Relaxed structures: In0.0625Al0.25Ga0.6875As/In0.3125Ga0.6875As0.8125P0.1875 on GaAs(001)

Each layer is strained to the substrate's lattice, and an alloy is one quasirandom cell.

A superlattice of the two layers (Al5As44Ga32In11P4), relaxed in r2SCAN:
96
Lattice="7.9917 0 0 0 7.9917 0 0 0 34.6498" pbc="T T T"
Ga 0.011 4.02 0.74
In 3.979 0.016 0.769
Ga 3.977 3.985 0.751
Al 0.015 7.97 0.784
As 1.992 4.018 2.184
As 5.992 3.997 2.151
As 6.083 0.001 2.253
As 1.906 7.977 2.288
Ga 1.978 2.026 3.614
Ga 6.009 2.023 3.607
Ga 1.989 5.972 3.646
Ga 5.999 5.971 3.607
As 3.997 2 5.005
As 7.986 2.01 5.033
As 4.003 5.995 5.026
As 7.98 5.985 5.035
Al 3.996 0.008 6.435
Al 7.987 0.003 6.433
Ga 3.997 3.992 6.422
Ga 7.988 3.996 6.419
As 1.992 0.002 7.844
As 5.995 0.003 7.847
As 1.983 4.003 7.814
As 6.007 3.996 7.817
Ga 1.975 2.024 9.234
Ga 6.014 2.02 9.237
Al 1.975 5.979 9.239
Ga 6.013 5.975 9.24
As 3.996 2.088 10.586
As 3.993 5.899 10.587
As 7.989 2.007 10.686
As 0 5.986 10.69
In 4 -0.001 12.087
Al 7.985 0.003 12.091
Ga 4 3.992 12.082
Ga 7.988 3.993 12.127
As 2.022 3.987 13.521
As 5.969 3.992 13.536
As 1.903 0.009 13.573
As 6.087 0.002 13.59
Ga 1.998 5.991 14.93
Ga 2.003 1.999 14.966
Ga 5.988 1.999 14.972
Ga 5.993 5.99 14.965
As 0.003 2.022 16.34
As 0.019 5.965 16.316
As 3.993 1.907 16.4
As 3.976 6.078 16.355
In 3.977 4.014 17.911
In 0.026 7.979 17.923
Ga 3.975 7.965 17.907
In 0.032 4.003 17.974
As 5.899 7.902 19.399
As 2.097 0 19.487
As 5.982 4.089 19.514
As 2.025 3.992 19.6
Ga 2.063 1.975 20.949
Ga 2.019 6.015 20.944
Ga 5.979 6.022 20.941
In 5.948 1.971 20.963
As 0.115 1.986 22.399
P 3.891 1.993 22.407
As 0.005 6.011 22.359
As 3.997 5.998 22.368
Ga 3.96 0.047 23.726
Ga 3.963 3.947 23.728
Ga 0.041 0.003 23.792
Ga 0.042 3.993 23.795
As 5.97 0.091 25.087
As 5.961 3.897 25.118
As 2.043 4.002 25.23
As 2.029 7.984 25.2
Ga 2.06 1.976 26.622
Ga 5.919 1.97 26.611
Ga 2.075 6.015 26.621
In 5.92 6.01 26.619
As 7.984 1.976 27.918
P 3.989 1.899 28.028
As 0.108 6.005 27.998
P 3.883 6.09 28.107
Ga 3.946 0.006 29.501
In 0.047 3.967 29.542
In 3.952 3.981 29.493
In 0.036 0.018 29.6
As 5.868 7.913 31.007
As 2.115 0.04 31.144
As 5.989 4.076 31.06
As 2.008 3.961 31.197
Ga 2.007 5.997 32.518
Ga 5.98 5.996 32.505
Ga 2.054 2.002 32.618
In 5.947 1.994 32.559
As 3.997 5.91 33.913
As 7.987 6.021 33.94
P 3.914 2.094 34.026
As 0.082 1.975 34.052
